Relaxed structures from a DFT study of an N vacancy near the interface of Si2N2O on Si(001)

They can include metastable forms and reference structures, such as a clean host or a free molecule. Learned potentials proposed many of the starting structures, and made any amorphous part.

A periodic cell (H8N49O25Si161, charge +1), relaxed in r2SCAN:
243
Lattice="11.5491 0 0 0 11.5491 0 -0.0578 0.2343 28.0609" pbc="T T T"
N 11.183 0.282 0.001
O 7.326 7.285 0.198
N 3.446 3.337 0.304
Si 9.484 3.646 0.529
Si 6.455 11.446 0.715
Si 1.262 0.346 0.789
Si 5.067 3.634 0.861
Si 5.833 7.56 0.882
Si 1.322 7.729 0.911
Si 9.647 0.014 0.954
Si 10.443 7.703 0.953
Si 1.99 3.992 1.087
Si 9.617 5.694 1.933
Si 1.816 9.807 1.978
Si 5.743 1.775 2.112
Si 5.92 9.586 2.102
Si 9.48 1.962 2.23
Si 5.535 5.628 2.154
Si 9.73 9.584 2.207
Si 1.88 5.931 2.342
Si 1.603 2.054 2.359
Si 3.834 9.732 3.337
Si 7.639 5.726 3.358
Si 3.734 1.872 3.465
Si 11.423 5.709 3.544
Si 7.764 9.573 3.546
Si 7.577 1.946 3.573
Si 0.049 9.709 3.589
Si 11.318 2.007 3.72
Si 3.785 5.86 3.665
Si 3.785 3.834 4.859
Si 7.644 3.901 4.87
Si 7.677 7.635 4.852
Si 11.498 7.715 4.873
Si 3.827 7.853 4.867
Si 7.672 11.539 4.892
Si 3.786 11.555 4.867
Si 11.441 3.913 5.029
Si 11.476 11.588 4.988
Si 5.713 3.909 6.224
Si 1.893 7.75 6.239
Si 5.75 7.77 6.242
Si 5.726 11.586 6.232
Si 1.89 3.868 6.265
Si 9.512 3.913 6.322
Si 9.58 7.719 6.268
Si 1.89 11.595 6.281
Si 9.551 11.576 6.321
Si 1.898 1.974 7.645
Si 5.742 1.989 7.593
Si 1.917 5.809 7.601
Si 5.713 5.826 7.608
Si 1.876 9.669 7.634
Si 5.747 9.694 7.628
Si 9.562 1.979 7.658
Si 9.571 5.823 7.675
Si 9.559 9.653 7.663
Si 3.832 2.017 8.985
Si 7.638 2.004 9.004
Si 11.512 1.997 8.995
Si -0.005 5.801 8.979
Si 3.809 5.816 9
Si 7.631 5.833 9.009
Si 3.817 9.704 8.997
Si 7.641 9.716 9.033
Si 11.514 9.683 9.009
Si -0.001 7.726 10.325
Si 3.821 7.757 10.326
Si 7.638 7.767 10.345
Si 3.832 0.121 10.357
Si 7.651 0.118 10.396
Si 11.525 0.091 10.36
Si -0.01 3.903 10.398
Si 3.813 3.908 10.41
Si 7.653 3.907 10.402
Si 9.605 7.75 11.635
Si 9.607 0.123 11.722
Si 1.911 0.178 11.725
Si 5.722 7.742 11.705
Si 1.919 7.781 11.699
Si 5.726 0.141 11.772
Si 1.895 3.92 11.817
Si 5.733 3.9 11.791
Si 9.605 3.914 11.759
Si 5.707 9.693 12.992
Si 9.626 9.682 12.952
Si 1.915 9.767 12.972
Si 5.759 5.839 13.119
Si 1.933 5.898 13.124
Si 9.576 5.885 13.059
Si 9.662 2.006 13.176
Si 1.901 2.023 13.269
Si 5.73 2.034 13.259
Si 7.678 9.579 14.224
Si -0.001 9.871 14.291
Si 11.496 6.041 14.387
Si 3.795 9.735 14.354
Si 7.748 1.976 14.537
Si 3.873 5.844 14.522
Si 7.688 5.812 14.486
Si 3.806 2.028 14.723
Si -0.025 2.092 14.697
Si 7.683 11.411 15.613
Si 3.796 7.848 15.742
Si -0.028 8.045 15.679
Si 7.616 7.788 15.756
Si 7.858 3.927 15.924
Si 0.013 4.256 15.859
Si 3.844 11.486 15.929
Si 11.463 11.552 15.953
Si 3.845 4.055 16.11
Si 9.563 8.269 16.957
Si 5.896 10.756 16.96
Si 1.855 7.93 17.082
Si 5.676 8.24 17.082
Si 9.396 11.177 17.185
Si 5.95 3.71 17.262
Si 1.821 4.732 17.32
Si 1.866 11.164 17.254
Si 9.768 4.493 17.364
N 1.666 6.386 18.048
N 1.911 9.506 17.986
O 9.289 1.046 18.054
N 9.126 9.662 18.089
N 6.17 2.24 18.332
H 10.127 3.405 18.301
O 1.542 3.577 18.471
O 5.373 7.336 18.46
N 2.004 0.723 18.599
N 6.382 4.758 18.649
Si 9.784 6.671 18.554
Si 6.24 0.55 18.824
N 8.316 7.277 19.243
Si 1.824 2.28 19.374
Si 5.561 6.044 19.436
Si 8.905 1.508 19.542
Si 6.714 3.34 19.544
Si 8.335 8.985 19.543
Si 3.374 0.409 19.726
Si 1.117 6.654 19.708
N 11.023 7.172 19.738
Si 1.686 9.522 19.688
N 4.924 11.296 19.689
N 3.459 2.126 19.937
N 7.585 0.545 20.041
N 8.32 3.086 19.985
N 4.157 5.196 19.967
O 6.829 9.454 19.971
H 7.962 6.809 20.071
O 0.126 9.762 20.088
N 2.132 7.983 20.36
O 10.186 1.214 20.499
N 2.564 10.684 20.599
Si 4.188 3.486 20.652
N 1.383 5.385 20.767
Si 10.842 8.558 20.798
Si 5.566 10.089 20.811
N 0.92 2.561 20.888
O 5.782 3.217 20.89
O 6.276 6.536 20.877
N 9.249 9.115 21.027
Si 3.051 5.543 21.207
Si 10.969 2.191 21.519
N 4.763 8.675 21.499
Si 8.569 3.458 21.652
O 10.19 3.636 21.696
Si 1.411 3.98 21.75
Si 7.568 0.498 21.781
Si 3.106 8.184 21.819
N 3.119 3.952 21.859
H 7.86 4.667 22.03
N 6.127 11.189 22.062
Si 5.931 7.509 22.161
O 11.46 8.312 22.282
Si 2.433 10.794 22.269
N 3.099 6.629 22.503
N 8.178 2.008 22.576
Si 8.677 9.443 22.621
O 3.643 11.733 22.689
N 7.205 8.514 22.815
N 8.692 11.196 22.817
O 1.091 11.455 22.829
N 2.567 9.282 23.002
N 10.941 1.644 23.169
Si 5.136 0.287 23.255
N 5.237 1.992 23.419
N 0.888 4.341 23.415
Si 9.362 1.112 23.518
H 6.123 2.477 23.462
N 5.395 6.42 23.517
Si 11.011 8.098 23.829
H 6.945 8.6 23.798
Si 0.922 1.139 23.855
N 2.293 2.148 23.915
O 7.894 6.004 23.909
N 10.479 6.492 23.942
Si 3.778 6.005 23.985
N 9.626 9.123 24.051
Si 3.958 2.619 24.311
N 3.579 4.325 24.427
Si 11.318 5.102 24.385
Si 1.967 3.7 24.601
Si 6.477 5.784 24.632
Si 2.138 9.34 24.651
Si 9.184 5.856 24.816
N 5.301 11.202 24.828
N 9.866 4.252 24.851
N 0.826 8.205 24.884
H 1.723 10.674 24.967
O 6.517 4.217 25.099
H 4.923 10.292 25.068
O 0.551 0.724 25.394
N 3.14 6.757 25.405
Si 8.954 9.951 25.447
N 9.55 1.414 25.633
O 3.401 9.265 25.746
N 0.534 5.54 25.913
O 6.379 6.745 25.945
Si 1.448 6.955 25.904
N 6.794 1.667 26.009
N 4.12 2.03 25.969
Si 5.297 0.809 26.082
Si 9.682 3.195 26.165
N 1.662 3.266 26.238
O 7.933 8.916 26.171
O 10.337 10.397 26.221
Si 8.072 0.546 26.292
O 8.899 6.46 26.304
Si 10.904 0.366 26.377
Si 6.82 3.344 26.472
Si 7.642 7.42 26.704
Si 3.508 7.906 26.657
Si 2.908 2.433 27.1
N 8.351 3.557 27.174
Si 0.697 4.312 27.176
N 1.963 7.629 27.408
N 10.747 3.567 27.459
O 5.804 3.989 27.515
O 5.344 11.563 27.506
H 10.002 8.129 27.598
O 2.31 1.024 27.709
O 4.713 7.999 27.697
N 8.079 0.254 28.03

A periodic cell (H8N49O25Si161, charge +1), relaxed in r2SCAN:
243
Lattice="11.5491 0 0 0 11.5491 0 -0.0578 0.2343 28.0609" pbc="T T T"
N 11.272 0.221 0.18
N 8.137 0.276 0.244
N 3.51 3.351 0.332
Si 9.575 3.838 0.8
Si 5.981 7.738 0.752
Si 6.424 11.553 0.823
Si 1.345 0.334 0.891
Si 1.372 7.772 0.894
Si 5.078 3.778 0.959
Si 10.482 7.793 0.978
Si 9.737 0.097 1.146
Si 2.081 4.035 1.132
Si 1.883 9.814 2.036
Si 5.638 5.813 2.148
Si 9.626 5.861 2.082
Si 5.933 9.653 2.138
Si 5.765 1.889 2.161
Si 9.744 9.624 2.289
Si 1.666 2.097 2.406
Si 9.595 2.056 2.384
Si 1.94 5.997 2.356
Si 3.871 9.772 3.397
Si 3.781 1.963 3.519
Si 7.653 5.823 3.457
Si 7.617 2.009 3.618
Si 11.496 5.787 3.6
Si 7.77 9.617 3.595
Si 0.095 9.749 3.63
Si 3.86 5.991 3.661
Si 11.426 2.077 3.828
Si 7.697 0.041 4.925
Si 3.825 0.068 4.893
Si 3.843 3.94 4.864
Si 7.676 3.956 4.916
Si 7.684 7.706 4.934
Si 11.537 7.773 4.931
Si 3.857 7.92 4.935
Si 11.524 0.074 5.037
Si 11.5 3.995 5.093
Si 1.935 0.079 6.316
Si 5.754 0.071 6.265
Si 9.581 0.057 6.345
Si 1.955 3.939 6.292
Si 5.744 3.955 6.259
Si 1.923 7.794 6.292
Si 5.765 7.809 6.312
Si 9.607 7.757 6.311
Si 9.548 3.954 6.353
Si 5.762 2.022 7.613
Si 1.946 5.849 7.643
Si 1.932 2.018 7.652
Si 9.585 2.007 7.673
Si 5.734 5.852 7.651
Si 9.587 5.853 7.707
Si 1.903 9.707 7.673
Si 5.764 9.732 7.671
Si 9.579 9.685 7.694
Si -0.012 2.013 8.996
Si 3.851 2.03 8.999
Si 7.659 2.015 9.016
Si 0.011 5.809 8.997
Si 3.829 5.827 9.035
Si 7.649 5.842 9.039
Si -0.018 9.698 9.029
Si 3.835 9.717 9.031
Si 7.66 9.727 9.061
Si 0.005 7.729 10.331
Si 3.831 7.761 10.347
Si -0.013 0.104 10.364
Si 3.84 0.132 10.369
Si 7.663 0.126 10.409
Si -0.004 3.903 10.405
Si 3.82 3.907 10.425
Si 7.663 3.906 10.418
Si 7.645 7.771 10.367
Si 9.614 7.729 11.641
Si 9.618 0.11 11.726
Si 1.916 0.166 11.722
Si 5.725 7.727 11.719
Si 1.918 7.76 11.7
Si 5.73 0.13 11.773
Si 1.895 3.897 11.819
Si 5.737 3.881 11.796
Si 9.613 3.893 11.767
Si 9.627 9.657 12.945
Si 1.906 9.744 12.951
Si 5.697 9.68 12.988
Si 5.75 5.813 13.119
Si 1.922 5.869 13.117
Si 9.576 5.858 13.061
Si 9.658 1.98 13.18
Si 1.891 1.994 13.262
Si 5.723 2.009 13.257
Si 7.67 9.539 14.201
Si 3.772 9.697 14.334
Si 0.001 9.821 14.276
Si 11.494 5.983 14.391
Si 7.735 1.932 14.527
Si 3.852 5.795 14.507
Si 7.679 5.769 14.471
Si -0.031 2.03 14.69
Si 3.79 1.982 14.705
Si 7.659 11.361 15.59
Si 7.599 7.743 15.726
Si 3.777 7.799 15.71
Si -0.014 7.991 15.662
Si 0.003 4.176 15.845
Si 7.821 3.879 15.902
Si 3.792 11.439 15.904
Si 11.435 11.484 15.938
Si 3.808 3.995 16.081
Si 9.56 8.211 16.893
Si 5.84 10.68 16.878
Si 1.861 7.857 17.076
Si 5.647 8.164 17.053
Si 5.895 3.661 17.22
Si 1.823 11.093 17.248
Si 9.363 11.107 17.162
Si 9.739 4.398 17.315
Si 1.802 4.63 17.317
O 9.285 1.002 17.991
N 1.698 6.289 18.02
N 1.914 9.437 17.979
N 9.101 9.573 18.046
N 6.076 2.185 18.258
H 10.071 3.336 18.291
Si 9.765 6.559 18.437
O 5.304 7.251 18.421
O 1.492 3.496 18.488
N 1.921 0.644 18.6
N 6.301 4.678 18.625
Si 6.144 0.485 18.7
N 8.245 7.122 19.054
Si 1.719 2.19 19.407
Si 5.487 5.96 19.41
Si 8.84 1.449 19.471
Si 6.63 3.249 19.507
Si 8.289 8.815 19.452
N 11.02 7.024 19.618
N 4.85 11.201 19.589
Si 3.308 0.329 19.698
Si 1.112 6.537 19.664
Si 1.653 9.447 19.68
N 7.485 0.465 19.847
H 7.906 6.638 19.88
O 6.809 9.37 19.907
N 3.362 2.033 19.962
N 8.227 2.999 19.983
N 4.094 5.116 19.993
O 0.07 9.646 20.01
N 2.094 7.895 20.332
O 10.113 1.153 20.433
N 2.52 10.622 20.613
Si 4.104 3.394 20.655
Si 10.848 8.378 20.69
Si 5.497 9.99 20.718
O 5.696 3.101 20.849
N 1.324 5.298 20.779
O 6.257 6.454 20.819
N 0.796 2.472 20.929
N 9.22 8.71 20.919
Si 2.984 5.449 21.237
N 4.703 8.576 21.405
Si 7.481 0.293 21.552
Si 10.84 2.046 21.577
Si 8.417 3.218 21.701
O 10.028 3.462 21.809
Si 1.323 3.885 21.772
Si 3.058 8.103 21.797
N 3.04 3.853 21.875
N 6.015 11.106 21.978
Si 5.881 7.448 22.07
H 7.663 4.368 22.182
O -0.014 8.202 22.16
N 8.719 10.917 22.242
Si 2.426 10.753 22.286
Si 8.677 9.242 22.438
N 8.035 1.702 22.491
N 3.043 6.553 22.514
N 7.127 8.495 22.698
O 1.068 11.381 22.849
O 3.616 11.665 22.816
N 2.581 9.227 22.981
Si 5.157 0.291 23.235
N 10.742 1.373 23.194
Si 9.165 0.619 23.324
H 6.004 2.552 23.308
N 5.163 2.003 23.397
N 0.786 4.226 23.441
H 6.656 9 23.449
N 5.364 6.412 23.456
Si 11.112 8.066 23.714
O 7.965 6.108 23.791
Si 0.779 1.026 23.905
N 10.558 6.484 23.89
N 9.712 9.068 23.893
N 2.166 2.071 23.985
Si 3.772 5.943 23.983
Si 3.851 2.556 24.297
N 3.487 4.273 24.437
Si 11.316 5.099 24.417
Si 6.566 6.188 24.584
Si 2.197 9.355 24.632
Si 1.877 3.637 24.656
O 8.66 11.424 24.731
Si 9.211 6.001 24.774
N 0.87 8.223 24.842
N 5.503 11.339 24.84
N 9.833 4.389 25.018
H 1.807 10.698 24.955
H 5.247 10.405 25.145
O 6.585 4.729 25.329
Si 9.132 9.927 25.286
N 3.201 6.758 25.403
O 0.437 0.645 25.456
O 6.544 7.496 25.571
O 3.471 9.284 25.71
N 0.639 5.549 25.879
Si 1.504 6.988 25.867
N 4.095 2.021 25.966
Si 5.42 0.953 26.102
N 6.759 2.059 26.237
O 8.9 6.805 26.161
N 9.708 1.707 26.326
N 1.608 3.238 26.333
Si 9.808 3.423 26.393
Si 7.847 8.077 26.398
O 10.254 10.435 26.358
Si 10.848 0.412 26.558
Si 6.77 3.749 26.594
Si 3.555 7.934 26.625
Si 8.182 1.688 27.092
Si 2.924 2.425 27.141
Si 0.801 4.44 27.249
N 8.341 3.557 27.42
N 1.994 7.681 27.378
O 5.468 11.661 27.507
H 10.013 8.194 27.631
N 10.765 4.006 27.664
O 5.819 4.419 27.662
O 4.733 7.995 27.688
O 2.37 1.019 27.792
O 7.346 8.097 27.957

A periodic cell (H8N49O25Si161, charge -1), relaxed in r2SCAN:
243
Lattice="11.5491 0 0 0 11.5491 0 -0.0578 0.2343 28.0609" pbc="T T T"
O 7.3 7.241 0.141
N 11.319 0.308 0.201
N 8.221 11.223 0.253
N 3.49 3.264 0.368
Si 9.486 3.918 0.708
Si 6.529 11.41 0.77
Si 1.38 0.322 0.895
Si 5.09 3.621 0.923
Si 5.851 7.528 0.884
Si 1.364 7.729 0.888
Si 10.479 7.8 1.016
Si 9.755 0.044 1.119
Si 2.069 3.983 1.131
Si 1.888 9.771 2.041
Si 5.829 1.768 2.147
Si 9.621 5.857 2.09
Si 5.917 9.558 2.118
Si 5.558 5.629 2.21
Si 9.513 2.066 2.257
Si 1.685 2.06 2.422
Si 1.919 5.944 2.356
Si 9.838 9.631 2.363
Si 7.636 5.789 3.45
Si 3.879 9.7 3.398
Si 3.81 1.883 3.507
Si 7.634 1.98 3.622
Si 11.477 5.746 3.603
Si 7.784 9.596 3.565
Si 11.363 2.01 3.74
Si 3.806 5.88 3.707
Si 0.158 9.681 3.696
Si 3.829 3.844 4.891
Si 7.672 3.928 4.916
Si 7.683 7.685 4.913
Si 3.857 7.849 4.933
Si 3.829 11.554 4.893
Si 7.701 11.556 4.915
Si 11.525 0.05 5.027
Si 11.481 3.914 5.05
Si 0.014 7.706 4.965
Si 1.934 0.053 6.312
Si 1.926 3.865 6.285
Si 5.743 3.923 6.263
Si 9.548 3.918 6.343
Si 1.94 7.74 6.314
Si 9.606 7.725 6.303
Si 5.771 7.782 6.304
Si 5.76 11.592 6.26
Si 9.583 11.573 6.337
Si 5.765 1.993 7.614
Si 1.95 5.789 7.637
Si 5.74 5.827 7.647
Si 1.927 1.975 7.667
Si 9.584 1.976 7.667
Si 9.592 5.821 7.696
Si 1.905 9.677 7.666
Si 5.766 9.708 7.665
Si 9.58 9.657 7.686
Si -0.019 1.988 9
Si 3.855 2.015 9.002
Si 7.662 1.996 9.016
Si 0.014 5.786 8.988
Si 3.834 5.8 9.028
Si 7.656 5.822 9.032
Si -0.017 9.679 9.021
Si 3.837 9.707 9.025
Si 7.662 9.712 9.054
Si 0.01 7.712 10.318
Si 3.832 7.746 10.331
Si 3.843 0.12 10.371
Si 7.665 0.111 10.408
Si -0.002 3.889 10.4
Si 3.829 3.894 10.427
Si 7.669 3.894 10.416
Si 7.651 7.757 10.356
Si -0.016 11.633 10.364
Si 9.621 7.728 11.63
Si 9.619 0.106 11.728
Si 1.914 0.166 11.72
Si 5.728 7.722 11.704
Si 1.922 7.762 11.684
Si 5.734 0.128 11.774
Si 1.899 3.9 11.813
Si 5.744 3.88 11.797
Si 9.62 3.894 11.766
Si 1.908 9.743 12.945
Si 9.634 9.654 12.94
Si 5.699 9.674 12.979
Si 5.76 5.819 13.114
Si 1.926 5.881 13.104
Si 9.584 5.866 13.056
Si 9.666 1.986 13.177
Si 1.89 2.003 13.256
Si 5.729 2.015 13.256
Si 7.675 9.537 14.188
Si 3.774 9.708 14.326
Si 0.007 9.836 14.274
Si 11.503 6.018 14.382
Si 7.744 1.95 14.522
Si 3.855 5.823 14.491
Si 7.691 5.783 14.47
Si 3.79 2 14.697
Si -0.025 2.061 14.693
Si 7.672 11.371 15.558
Si 3.775 7.821 15.711
Si 7.605 7.757 15.729
Si -0.021 8.019 15.673
Si 0.001 4.226 15.843
Si 7.837 3.898 15.905
Si 3.805 11.456 15.89
Si 11.455 11.51 15.929
Si 3.795 4.031 16.056
Si 9.553 8.244 16.912
Si 5.858 10.706 16.858
Si 5.653 8.2 17.044
Si 1.859 7.896 17.088
Si 9.376 11.135 17.13
Si 5.879 3.7 17.18
Si 9.75 4.456 17.335
Si 1.8 4.689 17.316
Si 1.844 11.125 17.251
O 9.283 1.041 17.927
N 1.68 6.339 18.027
N 1.93 9.476 17.979
N 9.106 9.626 18.026
N 6.055 2.217 18.207
H 10.161 3.373 18.253
O 5.308 7.298 18.407
O 1.524 3.527 18.453
Si 9.771 6.633 18.495
N 1.95 0.684 18.587
N 6.28 4.73 18.571
Si 6.156 0.517 18.676
N 8.274 7.222 19.126
Si 8.851 1.492 19.413
Si 1.759 2.235 19.392
Si 6.633 3.293 19.433
Si 5.491 6.009 19.403
Si 8.318 8.927 19.501
N 4.856 11.222 19.53
N 11.018 7.117 19.648
Si 3.332 0.369 19.695
Si 1.104 6.603 19.694
Si 1.687 9.491 19.694
N 7.508 0.506 19.814
N 8.259 3.079 19.804
N 3.401 2.076 19.943
H 7.907 6.75 19.947
O 6.801 9.423 19.891
N 4.104 5.159 19.976
O 0.113 9.712 20.017
N 2.132 7.936 20.319
O 10.138 1.208 20.36
Si 4.132 3.441 20.648
N 2.555 10.672 20.626
Si 10.844 8.49 20.744
Si 5.5 10.039 20.713
O 5.734 3.158 20.796
N 1.336 5.333 20.761
O 6.255 6.514 20.8
N 0.844 2.512 20.883
N 9.243 8.979 20.941
Si 2.994 5.495 21.224
N 4.712 8.624 21.402
Si 7.473 0.41 21.544
Si 10.868 2.12 21.494
Si 8.47 3.391 21.502
O 10.086 3.571 21.624
Si 1.343 3.919 21.768
Si 3.072 8.145 21.808
N 3.062 3.898 21.858
H 7.775 4.604 21.916
N 5.979 11.226 21.902
Si 5.913 7.509 22.081
O 0.047 8.178 22.143
N 8.033 1.916 22.279
Si 2.419 10.79 22.309
N 3.049 6.59 22.505
N 8.594 11.095 22.479
Si 8.726 9.373 22.586
N 7.145 8.549 22.702
O 1.055 11.439 22.825
O 3.601 11.69 22.876
N 2.582 9.26 22.988
N 10.772 1.53 23.117
Si 5.154 0.356 23.201
Si 9.113 0.956 23.324
N 5.119 2.068 23.335
H 5.969 2.615 23.331
N 0.784 4.246 23.409
N 5.375 6.418 23.429
H 6.822 8.776 23.644
Si 11.05 8.141 23.706
O 7.949 6.137 23.831
Si 0.757 1.087 23.878
N 10.577 6.511 23.899
N 9.721 9.081 23.868
N 2.15 2.122 23.986
Si 3.778 5.971 23.973
Si 3.826 2.588 24.294
N 3.472 4.307 24.44
Si 11.285 5.097 24.382
Si 6.533 6.064 24.578
Si 2.177 9.355 24.648
Si 1.853 3.7 24.684
Si 9.223 6.085 24.785
N 0.878 8.208 24.835
N 5.62 11.414 24.776
H 1.79 10.705 24.941
N 9.813 4.44 25.019
H 5.538 10.445 25.06
O 6.536 4.599 25.253
O 0.409 0.623 25.411
N 3.218 6.774 25.397
Si 8.277 1.124 25.477
O 6.408 7.229 25.717
N 0.722 5.462 25.821
Si 1.505 6.966 25.83
O 3.444 9.296 25.753
N 4.124 2.013 25.953
N 6.89 2.062 25.966
Si 5.508 1.019 26.056
O 8.905 6.867 26.186
N 9.708 1.803 26.252
N 1.624 3.179 26.348
Si 9.711 3.491 26.423
O 7.718 9.346 26.467
O 10.052 10.678 26.509
Si 10.86 0.564 26.579
Si 6.885 3.679 26.559
Si 3.54 7.928 26.638
Si 7.625 7.751 26.651
Si 8.428 10.776 26.697
Si 2.94 2.371 27.132
Si 0.792 4.379 27.242
N 8.345 3.975 27.373
N 1.975 7.627 27.378
O 5.574 11.709 27.452
O 5.741 4.125 27.567
N 10.773 3.97 27.681
H 9.967 8.24 27.687
O 2.417 0.952 27.79
O 4.687 7.978 27.751

A periodic cell (H8N49O25Si161, charge -2, net moment 1 μB), relaxed in r2SCAN:
243
Lattice="11.5491 0 0 0 11.5491 0 -0.0578 0.2343 28.0609" pbc="T T T"
O 7.352 7.618 0.032
N 11.273 0.242 0.146
N 8.131 0.108 0.187
N 3.471 3.334 0.348
Si 9.49 3.861 0.671
Si 5.905 7.667 0.832
Si 6.472 11.498 0.785
Si 1.325 0.34 0.877
Si 5.072 3.694 0.921
Si 1.342 7.768 0.904
Si 10.46 7.821 0.975
Si 9.687 0.113 1.064
Si 2.037 4.02 1.124
Si 9.634 5.848 2.024
Si 1.871 9.814 2.033
Si 5.602 5.724 2.142
Si 5.922 9.634 2.142
Si 5.752 1.827 2.151
Si 9.529 2.085 2.288
Si 9.758 9.665 2.28
Si 1.642 2.09 2.406
Si 1.912 5.981 2.351
Si 7.654 5.805 3.41
Si 3.864 9.753 3.392
Si 3.764 1.931 3.509
Si 7.604 1.992 3.594
Si 11.464 5.782 3.581
Si 7.775 9.613 3.579
Si 0.09 9.742 3.635
Si 3.834 5.937 3.656
Si 11.356 2.062 3.766
Si 3.809 0.048 4.895
Si 3.82 3.902 4.87
Si 7.664 3.944 4.89
Si 7.682 7.689 4.905
Si 11.531 7.758 4.926
Si 3.852 7.888 4.916
Si 7.686 11.582 4.915
Si 11.505 0.081 5.019
Si 11.477 3.97 5.058
Si 5.737 3.945 6.246
Si 1.915 0.076 6.309
Si 5.745 0.064 6.258
Si 1.924 3.918 6.283
Si 9.535 3.943 6.336
Si 9.598 7.748 6.298
Si 1.919 7.778 6.282
Si 5.764 7.797 6.292
Si 9.569 11.6 6.336
Si 5.757 2.015 7.606
Si 1.934 5.836 7.633
Si 5.731 5.846 7.638
Si 1.919 2.008 7.654
Si 9.579 2.001 7.665
Si 9.582 5.844 7.692
Si 1.896 9.698 7.656
Si 5.757 9.72 7.656
Si 9.572 9.676 7.678
Si 3.848 2.03 8.996
Si 7.655 2.011 9.014
Si 11.528 2.009 9.001
Si 0.002 5.807 8.993
Si 3.823 5.822 9.024
Si 7.645 5.836 9.029
Si 3.829 9.716 9.019
Si 7.655 9.722 9.048
Si 11.525 9.693 9.02
Si 0.001 7.73 10.331
Si 3.828 7.76 10.339
Si -0.014 0.097 10.365
Si 3.839 0.128 10.365
Si 7.662 0.119 10.405
Si -0.006 3.905 10.407
Si 3.819 3.907 10.425
Si 7.662 3.906 10.418
Si 7.645 7.769 10.36
Si 9.612 7.734 11.644
Si 9.615 0.111 11.726
Si 1.918 0.171 11.722
Si 5.724 7.728 11.71
Si 1.918 7.765 11.698
Si 5.732 0.132 11.768
Si 1.896 3.903 11.818
Si 5.737 3.883 11.796
Si 9.612 3.896 11.768
Si 5.701 9.68 12.984
Si 9.627 9.663 12.952
Si 1.911 9.75 12.956
Si 5.756 5.819 13.117
Si 1.929 5.877 13.117
Si 9.579 5.863 13.064
Si 9.662 1.984 13.181
Si 1.895 2.001 13.265
Si 5.727 2.011 13.256
Si 7.67 9.544 14.21
Si 3.781 9.705 14.34
Si 0.006 9.833 14.284
Si 11.501 5.996 14.393
Si 7.739 1.939 14.535
Si 3.862 5.811 14.512
Si 7.684 5.777 14.481
Si -0.025 2.043 14.7
Si 3.798 1.992 14.715
Si 7.66 11.368 15.597
Si 3.789 7.814 15.724
Si 7.608 7.751 15.739
Si -0.011 8.002 15.669
Si 7.834 3.887 15.913
Si 0.017 4.193 15.85
Si 3.806 11.447 15.913
Si 11.446 11.497 15.952
Si 3.829 4.014 16.083
Si 9.57 8.222 16.912
Si 5.851 10.697 16.905
Si 1.866 7.878 17.085
Si 5.661 8.183 17.068
Si 5.911 3.667 17.236
Si 9.366 11.118 17.167
Si 9.756 4.42 17.324
Si 1.826 4.663 17.309
Si 1.84 11.108 17.262
O 9.269 1.016 17.983
N 1.707 6.316 18.028
N 1.912 9.451 17.993
N 9.109 9.588 18.056
N 6.093 2.197 18.276
H 10.095 3.351 18.289
O 5.327 7.263 18.431
O 1.541 3.514 18.464
Si 9.787 6.58 18.467
N 1.956 0.663 18.605
N 6.325 4.692 18.631
Si 6.166 0.497 18.738
N 8.264 7.14 19.075
Si 1.768 2.219 19.398
Si 5.514 5.974 19.425
Si 8.857 1.461 19.479
Si 6.659 3.265 19.52
Si 8.313 8.834 19.484
N 11.038 7.04 19.647
N 4.873 11.205 19.62
Si 3.333 0.34 19.723
Si 1.132 6.56 19.682
Si 1.66 9.456 19.701
N 7.508 0.479 19.873
H 7.925 6.661 19.905
O 6.83 9.372 19.941
N 3.406 2.052 19.956
N 8.254 3.012 19.982
N 4.117 5.133 19.991
O 0.083 9.644 20.05
N 2.117 7.912 20.35
O 10.166 1.178 20.39
N 2.527 10.632 20.617
Si 4.135 3.413 20.668
Si 10.857 8.384 20.75
N 1.356 5.316 20.777
O 6.274 6.463 20.833
Si 5.534 10.003 20.767
N 0.848 2.512 20.888
O 5.726 3.131 20.859
N 9.233 8.737 20.938
Si 3.013 5.472 21.241
N 4.738 8.579 21.439
Si 10.892 2.085 21.531
Si 7.531 0.331 21.599
Si 8.47 3.227 21.713
O 10.081 3.508 21.738
Si 1.352 3.908 21.779
Si 3.087 8.122 21.823
N 3.07 3.879 21.875
N 6.057 11.128 21.998
Si 5.914 7.43 22.123
H 7.72 4.389 22.169
O -0.035 8.188 22.223
Si 2.453 10.759 22.297
N 8.733 10.928 22.263
N 8.128 1.718 22.5
N 3.061 6.571 22.52
Si 8.697 9.254 22.486
O 3.647 11.714 22.723
N 7.183 8.423 22.753
O 1.114 11.377 22.885
N 2.612 9.243 23.01
N 10.865 1.451 23.117
Si 5.166 0.307 23.234
Si 9.324 0.582 23.395
N 5.198 2.019 23.401
N 0.816 4.272 23.436
H 6.085 2.497 23.494
N 5.379 6.355 23.474
H 6.932 8.596 23.726
Si 11.024 8.117 23.791
Si 0.842 1.082 23.877
N 2.231 2.114 23.943
O 7.924 6.013 23.895
N 9.673 9.16 23.927
Si 3.77 5.962 24.001
N 10.51 6.502 23.951
Si 3.899 2.587 24.317
N 3.513 4.298 24.445
Si 11.299 5.099 24.423
Si 1.904 3.662 24.645
Si 6.504 5.895 24.634
Si 2.167 9.354 24.66
Si 9.196 5.941 24.848
N 5.444 11.321 24.826
N 0.849 8.221 24.861
N 9.856 4.335 25.009
H 1.759 10.689 24.988
H 5.351 10.352 25.097
O 6.514 4.38 25.216
Si 9 10.389 25.213
O 0.53 0.764 25.445
N 3.179 6.771 25.411
O 3.437 9.287 25.744
O 6.397 7.025 25.807
N 0.619 5.539 25.895
Si 1.475 6.981 25.881
O 7.923 9.219 25.867
N 4.115 2.026 25.98
Si 5.403 0.913 26.116
N 9.642 1.627 26.237
N 6.84 1.866 26.189
O 8.897 6.732 26.237
O 10.323 10.53 26.215
N 1.639 3.246 26.309
Si 9.695 3.33 26.387
Si 10.909 0.478 26.506
Si 8.144 0.73 26.49
Si 7.665 7.777 26.515
Si 6.853 3.537 26.597
Si 3.528 7.934 26.651
Si 2.924 2.425 27.137
Si 0.75 4.381 27.232
N 8.347 3.85 27.338
N 1.972 7.663 27.396
O 5.423 11.615 27.521
N 10.766 3.829 27.641
O 5.763 4.168 27.575
H 9.999 8.258 27.63
O 4.69 8.028 27.734
O 2.365 1.018 27.786
